Relaxed crystal structures

Gd2CuTiO6 (P21/c), relaxed in r2SCAN+U:
{"group": "P2_1/n", "cell": {"a": 5.383, "b": 5.79, "c": 7.445, "beta": 90.33}, "sites": [["Gd", "4e", 0.9843, 0.0734, 0.25], ["Cu", "2b", 0.5, 0, 0], ["Ti", "2c", 0, 0.5, 0], ["O", "4e", 0.1054, 0.4633, 0.2528], ["O", "4e", 0.7029, 0.327, 0.0521], ["O", "4e", 0.1754, 0.2064, 0.9456]]}

Gd2CuTiO6 (P-1), relaxed in r2SCAN+U:
{"group": "P-1", "cell": {"a": 5.405, "b": 5.773, "c": 7.473, "alpha": 89.68, "beta": 90.32, "gamma": 86.11}, "sites": [["Gd", "2i", 0.9764, 0.0719, 0.2499], ["Gd", "2i", 0.5035, 0.5702, 0.249], ["Cu", "1d", 0.5, 0, 0], ["Cu", "1g", 0, 0.5, 0.5], ["Ti", "1c", 0, 0.5, 0], ["Ti", "1f", 0.5, 0, 0.5], ["O", "2i", 0.103, 0.4616, 0.2516], ["O", "2i", 0.3913, 0.9612, 0.25], ["O", "2i", 0.7112, 0.3338, 0.0502], ["O", "2i", 0.8091, 0.8146, 0.4482], ["O", "2i", 0.185, 0.1964, 0.9482], ["O", "2i", 0.3382, 0.7179, 0.5598]]}

Gd2CuTiO6 (P21/c), relaxed in r2SCAN+U:
{"group": "P2_1/c", "cell": {"a": 8.061, "b": 5.269, "c": 5.514, "beta": 89.75}, "sites": [["Gd", "4e", 0.2279, 0.9773, 0.0645], ["Cu", "2c", 0, 0.5, 0], ["Ti", "2d", 0.5, 0.5, 0], ["O", "4e", 0.2795, 0.1204, 0.4607], ["O", "4e", 0.0436, 0.6977, 0.3014], ["O", "4e", 0.4273, 0.7075, 0.2893]]}

Gd2CuTiO6 (P21/m), relaxed in r2SCAN+U:
{"group": "P2_1/m", "cell": {"a": 5.817, "b": 7.485, "c": 5.382, "beta": 85.86}, "sites": [["Gd", "2e", 0.069, 0.25, 0.9722], ["Gd", "2e", 0.5879, 0.25, 0.5053], ["Cu", "2c", 0, 0, 0.5], ["Ti", "2b", 0.5, 0, 0], ["O", "2e", 0.4613, 0.25, 0.1087], ["O", "2e", 0.9689, 0.25, 0.3858], ["O", "4f", 0.3355, 0.0543, 0.7128], ["O", "4f", 0.1983, 0.9455, 0.1843]]}

Gd2CuMnO6 (P21/c), relaxed in r2SCAN+U:
{"group": "P2_1/c", "cell": {"a": 8.012, "b": 5.208, "c": 5.412, "beta": 89.88}, "sites": [["Gd", "4e", 0.2325, 0.98, 0.0604], ["Cu", "2c", 0, 0.5, 0], ["Mn", "2d", 0.5, 0.5, 0], ["O", "4e", 0.279, 0.1036, 0.4724], ["O", "4e", 0.0425, 0.697, 0.3011], ["O", "4e", 0.4343, 0.71, 0.2865]]}

Gd2CuMnO6 (P21/m), relaxed in r2SCAN+U:
{"group": "P2_1/m", "cell": {"a": 5.737, "b": 7.355, "c": 5.342, "beta": 86.75}, "sites": [["Gd", "2e", 0.0704, 0.25, 0.9798], ["Gd", "2e", 0.5834, 0.25, 0.5113], ["Cu", "2c", 0, 0, 0.5], ["Mn", "2b", 0.5, 0, 0], ["O", "2e", 0.4642, 0.25, 0.1043], ["O", "2e", 0.9748, 0.25, 0.4009], ["O", "4f", 0.3303, 0.0495, 0.7165], ["O", "4f", 0.2066, 0.949, 0.1805]]}

LaGdCuO4 (Pbcm), relaxed in r2SCAN+U:
{"group": "Pbcm", "cell": {"a": 12.411, "b": 5.481, "c": 5.45}, "sites": [["La", "4d", 0.3833, 1.0115, 0.25], ["Gd", "4d", 0.0955, 0.0059, 0.25], ["Cu", "4d", 0.2425, 0.5015, 0.25], ["O", "4c", 0.2339, 0.25, 0], ["O", "4c", 0.7528, 0.25, 0], ["O", "4d", 0.4312, 0.4537, 0.25], ["O", "4c", -0.0032, 0.25, 0]]}

Gd2CuTiO6 (P21/m), relaxed in r2SCAN:
{"group": "P2_1/m", "cell": {"a": 5.825, "b": 7.471, "c": 5.366, "beta": 85.65}, "sites": [["Gd", "2e", 0.0708, 0.25, 0.9706], ["Gd", "2e", 0.5902, 0.25, 0.5049], ["Cu", "2c", 0, 0, 0.5], ["Ti", "2b", 0.5, 0, 0], ["O", "2e", 0.4618, 0.25, 0.1085], ["O", "2e", 0.9727, 0.25, 0.3892], ["O", "4f", 0.3367, 0.054, 0.7127], ["O", "4f", 0.1974, 0.946, 0.1848]]}

Gd2CuTiO6 (Pmc21), relaxed in r2SCAN+U:
{"group": "Pmc2_1", "cell": {"a": 10.88, "b": 6.324, "c": 11.526}, "sites": [["Gd", "2a", 0, 0.0046, 0], ["Gd", "2b", 0.5, 0.4951, 0.0077], ["Gd", "4c", 0.1667, 0.5, 0.0399], ["Gd", "4c", 0.3329, 0.0054, 0.5447], ["Cu", "2a", 0, 0.3631, 0.2738], ["Cu", "4c", 0.3332, 0.3604, 0.2785], ["Ti", "2b", 0.5, 0.1876, 0.7768], ["Ti", "4c", 0.1672, 0.19, 0.7753], ["O", "2a", 0, 0.0812, 0.7977], ["O", "2a", 0, 0.3126, 0.1126], ["O", "2a", 0, 0.3501, 0.4359], ["O", "2b", 0.5, 0.1371, 0.9394], ["O", "2b", 0.5, 0.1919, 0.6092], ["O", "2b", 0.5, 0.4737, 0.7981], ["O", "4c", 0.1518, 0.1518, 0.6105], ["O", "4c", 0.1674, 0.4769, 0.7592], ["O", "4c", 0.1815, 0.1764, 0.9404], ["O", "4c", 0.3231, 0.3262, 0.4398], ["O", "4c", 0.3332, 0.0758, 0.758], ["O", "4c", 0.3436, 0.3366, 0.1167]]}

Gd2CuTiO6 (P21/m), relaxed in r2SCAN+U:
{"group": "P2_1/m", "cell": {"a": 8.151, "b": 7.515, "c": 7.596, "beta": 93.68}, "sites": [["Gd", "2e", 0.2574, 0.25, 0.1974], ["Gd", "2e", 0.7882, 0.25, 0.7083], ["Gd", "2e", 0.2648, 0.25, 0.7087], ["Gd", "2e", 0.8056, 0.25, 0.2257], ["Cu", "2a", 0, 0, 0], ["Cu", "2c", 0, 0, 0.5], ["Ti", "2b", 0.5, 0, 0], ["Ti", "2d", 0.5, 0, 0.5], ["O", "2e", 0.0226, 0.25, 0.5574], ["O", "2e", 0.538, 0.25, 0.0754], ["O", "2e", 0.4211, 0.25, 0.4652], ["O", "2e", 0.9382, 0.25, 0.967], ["O", "4f", 0.2748, 0.0561, 0.9388], ["O", "4f", 0.7182, 0.0567, 0.4383], ["O", "4f", 0.944, 0.9513, 0.7474], ["O", "4f", 0.436, 0.9477, 0.2479]]}
